Relaxed structures: Immm LiC(101) on Fm-3m RbBr(100)

6 cells of LiC(101) on 4 of RbBr(100), with [010] along [011]; the film is strained by +0.8% and +0.7% in the plane and −0.2% along its normal. The learned potential PET-MAD placed the film on the substrate, for up to three pairs of terminations. DFT then relaxed up to 6 Å on each side of the interface, with the rest of the substrate held and the rest of the film rigid, and the same atoms of each slab alone.

The interface (24 Br, 84 C, 84 Li and 24 Rb atoms), relaxed in r2SCAN+rVV10:
216
Lattice="4.8483 0 0 0 19.3932 0 0 0 51.84" pbc="T T F"
Br 4.847 -0.001 6.578
Rb 2.424 2.425 6.578
Br 4.847 4.847 6.578
Rb 2.424 7.273 6.578
Br 4.847 9.696 6.578
Rb 2.424 12.121 6.578
Br 4.847 14.544 6.578
Rb 2.424 16.969 6.578
Rb 0.011 0.009 9.992
Br 2.419 2.424 10
Rb 0.011 4.857 9.992
Br 2.419 7.273 10
Rb 0.011 9.705 9.992
Br 2.419 12.121 10
Rb 0.011 14.554 9.992
Br 2.419 16.969 10
Br 0 0 13.432
Rb 2.424 2.424 13.432
Br 0 4.848 13.432
Rb 2.424 7.272 13.432
Br 0 9.697 13.432
Rb 2.424 12.121 13.432
Br 0 14.545 13.432
Rb 2.424 16.969 13.432
Rb 0 0 16.86
Br 2.424 2.424 16.86
Rb 0 4.848 16.86
Br 2.424 7.272 16.86
Rb 0 9.697 16.86
Br 2.424 12.121 16.86
Rb 0 14.545 16.86
Br 2.424 16.969 16.86
Br 4.841 9.687 20.243
Br 4.835 19.384 20.242
Rb 2.4 2.426 20.276
Rb 2.405 7.252 20.283
Rb 2.428 12.122 20.275
Rb 2.422 16.949 20.281
Br 4.821 4.839 20.366
Br 0.005 14.535 20.366
Rb 0.005 9.693 23.595
Rb 4.801 19.389 23.594
Br 2.231 2.369 23.683
Br 2.324 7.316 23.696
Br 2.575 12.066 23.683
Br 2.483 17.014 23.694
Rb 4.779 4.839 23.858
Rb 0.03 14.536 23.858
Li 1.392 1.782 26.221
Li 1.385 8.032 26.22
Li 3.4 11.479 26.219
Li 3.406 17.729 26.218
C 4.33 9.216 26.78
C 0.461 18.913 26.779
C 4.386 2.775 26.942
Li 3.635 4.884 26.894
C 3.086 9.301 26.896
C 0.405 12.472 26.942
Li 1.153 14.581 26.9
C 1.705 18.997 26.895
C 0.596 5.97 27.019
C 4.192 15.667 27.021
C 3.141 2.795 27.067
C 1.844 5.98 27.071
C 1.649 12.492 27.067
C 2.943 15.677 27.071
Li 3.581 0.593 27.601
Li 3.676 7.176 27.643
Li 1.21 10.289 27.601
Li 1.113 16.873 27.642
Li 1.288 3.787 27.734
Li 3.501 13.483 27.733
Li 3.612 9.42 29.179
Li 1.18 19.116 29.179
Li 3.651 2.889 29.281
Li 1.208 6.166 29.262
Li 1.14 12.584 29.281
Li 3.582 15.863 29.261
C 2.985 0.746 29.931
C 4.236 0.75 29.925
C 3.003 7.245 29.943
C 4.254 7.237 29.929
C 0.557 10.445 29.929
C 1.807 10.444 29.927
C 0.537 16.932 29.932
C 1.788 16.944 29.939
C 0.591 3.986 29.971
C 1.842 3.988 29.969
C 2.95 13.683 29.972
C 4.201 13.684 29.966
Li 1.198 8.297 30.642
Li 3.595 17.994 30.642
Li 1.193 1.804 30.652
Li 3.635 5.059 30.655
Li 3.6 11.501 30.652
Li 1.159 14.756 30.655
Li 3.618 0.908 32.213
Li 1.194 4.141 32.213
Li 3.618 7.373 32.213
Li 1.194 10.605 32.213
Li 3.618 13.837 32.213
Li 1.194 17.069 32.213
C 0.576 1.92 32.919
C 1.822 2.027 32.917
C 3 5.152 32.919
C 4.246 5.259 32.917
C 0.576 8.384 32.919
C 1.822 8.492 32.917
C 3 11.616 32.919
C 4.246 11.724 32.917
C 0.576 14.848 32.919
C 1.822 14.956 32.917
C 3 18.081 32.919
C 4.246 18.188 32.917
Li 3.621 3.049 33.624
Li 1.197 6.282 33.624
Li 3.621 9.514 33.624
Li 1.197 12.746 33.624
Li 3.621 15.978 33.624
Li 1.197 19.21 33.624
Li 1.194 2.129 35.181
Li 3.618 5.361 35.181
Li 1.194 8.593 35.181
Li 3.618 11.826 35.181
Li 1.194 15.058 35.181
Li 3.618 18.29 35.181
C 1.822 0.016 35.885
C 3 3.14 35.887
C 4.246 3.248 35.885
C 0.576 6.373 35.887
C 1.822 6.48 35.885
C 3 9.605 35.887
C 4.246 9.712 35.885
C 0.576 12.837 35.887
C 1.822 12.944 35.885
C 3 16.069 35.887
C 4.246 16.177 35.885
C 0.576 19.301 35.887
Li 3.621 1.038 36.592
Li 1.197 4.27 36.592
Li 3.621 7.502 36.592
Li 1.197 10.734 36.592
Li 3.621 13.967 36.592
Li 1.197 17.199 36.592
Li 1.194 0.117 38.149
Li 3.618 3.35 38.149
Li 1.194 6.582 38.149
Li 3.618 9.814 38.149
Li 1.194 13.046 38.149
Li 3.618 16.278 38.149
C 3 1.129 38.855
C 4.246 1.236 38.853
C 0.576 4.361 38.855
C 1.822 4.468 38.853
C 3 7.593 38.855
C 4.246 7.701 38.853
C 0.576 10.825 38.855
C 1.822 10.933 38.853
C 3 14.058 38.855
C 4.246 14.165 38.853
C 0.576 17.29 38.855
C 1.822 17.397 38.853
Li 1.197 2.259 39.56
Li 3.621 5.491 39.56
Li 1.197 8.723 39.56
Li 3.621 11.955 39.56
Li 1.197 15.187 39.56
Li 3.621 18.419 39.56
Li 3.636 1.333 41.108
Li 1.212 4.566 41.108
Li 3.636 7.798 41.108
Li 1.212 11.03 41.108
Li 3.636 14.262 41.108
Li 1.212 17.494 41.108
C 0.591 2.397 41.813
C 1.839 2.402 41.806
C 3.016 5.63 41.813
C 4.263 5.634 41.806
C 0.591 8.862 41.813
C 1.839 8.867 41.806
C 3.016 12.094 41.813
C 4.263 12.099 41.806
C 0.591 15.326 41.813
C 1.839 15.331 41.806
C 3.016 18.558 41.813
C 4.263 18.563 41.806
Li 1.21 0.241 42.527
Li 3.635 3.474 42.527
Li 1.21 6.706 42.527
Li 3.635 9.938 42.527
Li 1.21 13.17 42.527
Li 3.635 16.402 42.527
Li 1.214 2.543 44.089
Li 3.638 5.775 44.089
Li 1.214 9.007 44.089
Li 3.638 12.24 44.089
Li 1.214 15.472 44.089
Li 3.638 18.704 44.089
C 0.593 0.413 44.791
C 1.842 0.416 44.792
C 3.017 3.645 44.791
C 4.266 3.648 44.792
C 0.593 6.878 44.791
C 1.842 6.88 44.792
C 3.017 10.11 44.791
C 4.266 10.112 44.792
C 0.593 13.342 44.791
C 1.842 13.345 44.792
C 3.017 16.574 44.791
C 4.266 16.577 44.792
Li 3.64 1.54 45.297
Li 1.216 4.772 45.297
Li 3.64 8.004 45.297
Li 1.216 11.236 45.297
Li 3.64 14.468 45.297
Li 1.216 17.7 45.297

The strained slab of Immm LiC(101) alone (84 C and 84 Li atoms), relaxed in r2SCAN+rVV10:
168
Lattice="4.8483 0 0 0 19.3932 0 0 0 32" pbc="T T F"
Li 1.18 1.656 6.581
Li 3.604 4.888 6.581
Li 1.18 8.12 6.581
Li 3.604 11.353 6.581
Li 1.18 14.585 6.581
Li 3.604 17.817 6.581
C 2.979 2.768 7.08
C 4.23 2.767 7.079
C 0.555 6 7.08
C 1.805 6 7.079
C 2.979 9.232 7.08
C 4.229 9.232 7.079
C 0.555 12.464 7.08
C 1.805 12.464 7.08
C 2.979 15.696 7.08
C 4.23 15.696 7.079
C 0.555 18.928 7.08
C 1.806 18.928 7.079
Li 3.605 0.622 7.791
Li 1.181 3.854 7.791
Li 3.605 7.086 7.791
Li 1.181 10.319 7.791
Li 3.605 13.551 7.791
Li 1.181 16.783 7.791
Li 3.607 2.928 9.357
Li 1.183 6.16 9.357
Li 3.607 9.393 9.357
Li 1.183 12.625 9.357
Li 3.607 15.857 9.357
Li 1.183 19.089 9.357
C 2.983 0.762 10.062
C 4.233 0.764 10.059
C 0.558 3.994 10.062
C 1.809 3.996 10.059
C 2.982 7.227 10.062
C 4.233 7.228 10.059
C 0.559 10.459 10.062
C 1.809 10.461 10.059
C 2.983 13.691 10.062
C 4.234 13.693 10.059
C 0.559 16.923 10.062
C 1.809 16.925 10.059
Li 1.185 1.825 10.768
Li 3.609 5.057 10.768
Li 1.185 8.29 10.768
Li 3.61 11.522 10.768
Li 1.186 14.754 10.768
Li 3.61 17.986 10.768
Li 3.625 0.918 12.323
Li 1.201 4.151 12.323
Li 3.625 7.383 12.323
Li 1.201 10.615 12.323
Li 3.625 13.847 12.323
Li 1.201 17.079 12.323
C 0.583 1.93 13.029
C 1.829 2.037 13.027
C 3.007 5.162 13.029
C 4.253 5.269 13.027
C 0.583 8.394 13.029
C 1.829 8.502 13.027
C 3.007 11.626 13.029
C 4.253 11.734 13.027
C 0.583 14.859 13.029
C 1.829 14.966 13.027
C 3.007 18.091 13.029
C 4.253 18.198 13.027
Li 3.628 3.059 13.734
Li 1.204 6.292 13.734
Li 3.628 9.524 13.734
Li 1.204 12.756 13.734
Li 3.628 15.988 13.734
Li 1.204 19.22 13.734
Li 1.201 2.139 15.291
Li 3.625 5.371 15.291
Li 1.201 8.603 15.291
Li 3.625 11.836 15.291
Li 1.201 15.068 15.291
Li 3.625 18.3 15.291
C 1.829 0.026 15.995
C 3.007 3.15 15.997
C 4.253 3.258 15.995
C 0.583 6.383 15.997
C 1.829 6.49 15.995
C 3.007 9.615 15.997
C 4.253 9.722 15.995
C 0.583 12.847 15.997
C 1.829 12.955 15.995
C 3.007 16.079 15.997
C 4.253 16.187 15.995
C 0.583 19.311 15.997
Li 3.628 1.048 16.702
Li 1.204 4.28 16.702
Li 3.628 7.512 16.702
Li 1.204 10.744 16.702
Li 3.628 13.977 16.702
Li 1.204 17.209 16.702
Li 1.201 0.128 18.259
Li 3.625 3.36 18.259
Li 1.201 6.592 18.259
Li 3.625 9.824 18.259
Li 1.201 13.056 18.259
Li 3.625 16.288 18.259
C 3.007 1.139 18.965
C 4.253 1.246 18.963
C 0.583 4.371 18.965
C 1.829 4.479 18.963
C 3.007 7.603 18.965
C 4.253 7.711 18.963
C 0.583 10.835 18.965
C 1.829 10.943 18.963
C 3.007 14.068 18.965
C 4.253 14.175 18.963
C 0.583 17.3 18.965
C 1.829 17.407 18.963
Li 1.204 2.268 19.67
Li 3.628 5.501 19.67
Li 1.204 8.733 19.67
Li 3.628 11.965 19.67
Li 1.204 15.197 19.67
Li 3.628 18.43 19.67
Li 3.643 1.343 21.218
Li 1.219 4.575 21.218
Li 3.643 7.808 21.218
Li 1.219 11.04 21.218
Li 3.643 14.272 21.218
Li 1.219 17.504 21.218
C 0.598 2.407 21.923
C 1.846 2.412 21.916
C 3.023 5.64 21.923
C 4.27 5.644 21.916
C 0.598 8.872 21.923
C 1.846 8.877 21.916
C 3.023 12.104 21.923
C 4.27 12.109 21.916
C 0.598 15.336 21.923
C 1.846 15.341 21.916
C 3.023 18.568 21.923
C 4.27 18.573 21.916
Li 1.217 0.252 22.638
Li 3.642 3.484 22.638
Li 1.217 6.716 22.638
Li 3.642 9.948 22.638
Li 1.217 13.18 22.638
Li 3.642 16.413 22.638
Li 1.221 2.553 24.199
Li 3.645 5.785 24.199
Li 1.221 9.017 24.199
Li 3.645 12.25 24.199
Li 1.221 15.482 24.199
Li 3.645 18.714 24.199
C 0.6 0.423 24.901
C 1.849 0.426 24.902
C 3.024 3.655 24.901
C 4.273 3.658 24.902
C 0.6 6.888 24.901
C 1.849 6.89 24.902
C 3.024 10.12 24.901
C 4.273 10.122 24.902
C 0.6 13.352 24.901
C 1.849 13.354 24.902
C 3.024 16.584 24.901
C 4.273 16.587 24.902
Li 3.647 1.55 25.408
Li 1.223 4.782 25.408
Li 3.647 8.014 25.408
Li 1.223 11.246 25.408
Li 3.647 14.478 25.408
Li 1.223 17.71 25.408
